Relaxed crystal structures

Cu7ZnTa7TcN16 (C2/m), relaxed in r2SCAN:
{"group": "C2/m", "cell": {"a": 10.881, "b": 12.53, "c": 6.857, "beta": 122.2}, "sites": [["Tc", "2a", 0, 0, 0], ["Ta", "2b", 0, 0.5, 0], ["Ta", "4g", 0, 0.2534, 0], ["Ta", "8j", 0.2529, 0.1254, 0.0235], ["Zn", "2c", 0, 0, 0.5], ["Cu", "2d", 0, 0.5, 0.5], ["Cu", "4h", 0, 0.2586, 0.5], ["Cu", "8j", 0.2558, 0.1261, 0.5043], ["N", "4i", 0.8898, 0, 0.1816], ["N", "4i", 0.396, 0, 0.1839], ["N", "8j", 0.8939, 0.2469, 0.1817], ["N", "8j", 0.1456, 0.1262, 0.1879], ["N", "8j", 0.6434, 0.1252, 0.1788]]}

Cu7HfTa7TcN16 (C2/m), relaxed in r2SCAN:
{"group": "C2/m", "cell": {"a": 10.95, "b": 12.597, "c": 6.941, "beta": 122.72}, "sites": [["Hf", "2a", 0, 0, 0], ["Ta", "2b", 0, 0.5, 0], ["Ta", "4g", 0, 0.2558, 0], ["Ta", "8j", 0.259, 0.1262, 0.0368], ["Tc", "2c", 0, 0, 0.5], ["Cu", "2d", 0, 0.5, 0.5], ["Cu", "4h", 0, 0.2322, 0.5], ["Cu", "8j", 0.2341, 0.1173, 0.5075], ["N", "4i", 0.8772, 0, 0.158], ["N", "4i", 0.4025, 0, 0.1901], ["N", "8j", 0.896, 0.2437, 0.1812], ["N", "8j", 0.1504, 0.1299, 0.1937], ["N", "8j", 0.6443, 0.1247, 0.1752]]}

Cu7TiTa7TcN16 (C2/m), relaxed in r2SCAN:
{"group": "C2/m", "cell": {"a": 10.847, "b": 12.498, "c": 6.909, "beta": 122.28}, "sites": [["Ti", "2a", 0, 0, 0], ["Ta", "2b", 0, 0.5, 0], ["Ta", "4g", 0, 0.2544, 0], ["Ta", "8j", 0.2555, 0.1254, 0.035], ["Tc", "2c", 0, 0, 0.5], ["Cu", "2d", 0, 0.5, 0.5], ["Cu", "4h", 0, 0.2329, 0.5], ["Cu", "8j", 0.2338, 0.117, 0.5063], ["N", "4i", 0.885, 0, 0.1577], ["N", "4i", 0.4007, 0, 0.1896], ["N", "8j", 0.895, 0.2443, 0.1819], ["N", "8j", 0.1448, 0.1254, 0.191], ["N", "8j", 0.6451, 0.125, 0.1768]]}
